Relaxed structures: P-6m2 WN(10-10) on Pnma LaYO3(100)

6 cells of WN(10-10) on 1 of LaYO3(100), with [0001] along [001]; the film is strained by +1.6% and −0.6% in the plane and −0.3% along its normal. The learned potential PET-MAD placed the film on the substrate, for up to three pairs of terminations. DFT then relaxed up to 6 Å on each side of the interface, with the rest of the substrate held and the rest of the film rigid, and the same atoms of each slab alone.

The interface (12 La, 30 N, 36 O, 30 W and 12 Y atoms), relaxed in r2SCAN+rVV10:
120
Lattice="5.8676 0 0 0 8.4871 0 0 0 43.2" pbc="T T F"
O 5.118 0.135 7.171
O 5.119 4.106 7.173
O 2.282 2.12 7.638
La 5.817 6.365 7.822
Y 3.102 0.098 8.031
Y 3.101 4.144 8.033
La 0.062 2.122 8.125
O 3.574 6.364 8.242
O 1.266 4.877 9.195
O 1.265 7.856 9.191
O 4.008 0.545 9.904
O 4.009 3.692 9.903
O 0.772 2.121 10.582
La 2.799 6.365 10.667
Y 0.029 0.01 10.986
Y 0.031 4.232 10.987
La 3.021 2.121 11.347
O 5.147 6.366 11.287
O 1.808 4.83 12.19
O 1.808 7.901 12.19
O 4.741 0.587 12.871
O 4.741 3.657 12.871
O 2.17 2.122 13.685
La 0.093 6.365 13.747
Y 2.934 0 14.049
Y 2.934 4.244 14.049
La 5.774 2.122 14.351
O 3.697 6.365 14.413
O 1.126 4.83 15.227
O 1.126 7.901 15.227
O 4.06 0.587 15.908
O 4.06 3.657 15.908
O 0.764 2.122 16.723
La 2.841 6.365 16.784
Y 0 0 17.087
Y 0 4.244 17.087
La 3.027 2.122 17.389
O 5.104 6.365 17.45
O 1.808 4.83 18.265
O 1.808 7.901 18.265
O 4.741 0.587 18.946
O 4.741 3.657 18.946
O 2.188 2.122 19.796
La 0.049 6.366 19.943
Y 2.922 0.012 20.07
Y 2.923 4.231 20.07
O 3.597 6.365 20.33
La 5.783 2.122 20.437
O 1.119 4.697 21.299
O 1.118 8.035 21.298
O 4.038 0.534 22.019
O 4.038 3.712 22.02
La 2.961 6.364 22.688
O 0.611 2.122 22.777
O 5.205 6.366 22.804
Y 5.86 4.309 23.186
Y 5.86 8.422 23.186
La 2.862 2.123 23.276
O 1.956 4.807 24.132
O 1.956 7.922 24.13
N 0.341 0.745 25.611
N 3.496 0.8 25.604
N 3.496 3.442 25.605
N 0.34 3.498 25.611
N 0.322 6.365 25.65
N 3.525 6.365 25.608
W 1.925 7.751 26.05
W 1.925 4.978 26.053
W 1.92 2.119 26.397
W 4.864 2.121 26.371
W 4.846 4.951 26.392
W 4.846 7.779 26.392
N 3.274 4.958 27.924
N 3.274 7.772 27.924
N 0.358 2.121 28.038
N 3.462 2.121 28.027
N 0.504 4.951 27.957
N 0.502 7.778 27.958
W 1.911 0.736 28.713
W 1.913 3.506 28.712
W 1.888 6.364 28.75
W 4.818 6.365 28.711
W 4.847 0.659 28.796
W 4.848 3.583 28.796
N 0.444 0.706 30.402
N 3.378 0.706 30.402
N 0.444 3.535 30.402
N 3.378 3.535 30.402
N 0.444 6.364 30.402
N 3.378 6.364 30.402
W 1.913 2.122 31.222
W 4.846 2.122 31.222
W 1.913 4.951 31.222
W 4.846 4.951 31.222
W 1.913 7.78 31.222
W 4.846 7.78 31.222
N 0.45 2.121 32.846
N 3.384 2.121 32.846
N 0.45 4.95 32.846
N 3.384 4.95 32.846
N 0.45 7.779 32.846
N 3.384 7.779 32.846
W 1.923 0.706 33.688
W 4.857 0.706 33.688
W 1.923 3.535 33.688
W 4.857 3.535 33.688
W 1.923 6.364 33.688
W 4.857 6.364 33.688
N 0.452 0.706 35.338
N 3.385 0.706 35.338
N 0.452 3.535 35.338
N 3.385 3.535 35.338
N 0.452 6.364 35.338
N 3.385 6.364 35.338
W 1.914 2.12 36.04
W 4.847 2.12 36.04
W 1.914 4.949 36.04
W 4.847 4.949 36.04
W 1.914 7.778 36.04
W 4.847 7.778 36.04

The strained slab of P-6m2 WN(10-10) alone (30 N and 30 W atoms), relaxed in r2SCAN+rVV10:
60
Lattice="5.8676 0 0 0 8.4871 0 0 0 24" pbc="T T F"
N 0.412 0.712 6.768
N 3.345 0.712 6.768
N 0.412 3.541 6.768
N 3.345 3.541 6.768
N 0.412 6.37 6.768
N 3.345 6.37 6.768
W 1.879 2.126 7.47
W 4.812 2.127 7.47
W 1.878 4.955 7.47
W 4.812 4.956 7.47
W 1.878 7.785 7.47
W 4.812 7.785 7.47
N 0.412 2.126 9.127
N 3.346 2.126 9.127
N 0.413 4.955 9.127
N 3.346 4.955 9.127
N 0.412 7.785 9.127
N 3.346 7.785 9.127
W 1.879 0.712 9.889
W 4.813 0.712 9.89
W 1.879 3.541 9.89
W 4.813 3.541 9.89
W 1.879 6.37 9.89
W 4.812 6.37 9.889
N 0.411 0.712 11.559
N 3.345 0.712 11.559
N 0.411 3.541 11.559
N 3.345 3.541 11.559
N 0.411 6.37 11.559
N 3.345 6.37 11.559
W 1.88 2.127 12.378
W 4.813 2.127 12.378
W 1.88 4.956 12.378
W 4.813 4.956 12.378
W 1.88 7.785 12.378
W 4.813 7.785 12.378
N 0.417 2.127 14.003
N 3.351 2.127 14.003
N 0.417 4.956 14.003
N 3.351 4.956 14.003
N 0.417 7.785 14.003
N 3.351 7.785 14.003
W 1.89 0.712 14.844
W 4.824 0.712 14.844
W 1.89 3.541 14.844
W 4.824 3.541 14.844
W 1.89 6.37 14.844
W 4.824 6.37 14.844
N 0.419 0.712 16.494
N 3.352 0.712 16.494
N 0.419 3.541 16.494
N 3.352 3.541 16.494
N 0.419 6.37 16.494
N 3.352 6.37 16.494
W 1.88 2.125 17.197
W 4.814 2.125 17.197
W 1.88 4.954 17.197
W 4.814 4.954 17.197
W 1.88 7.783 17.197
W 4.814 7.783 17.197
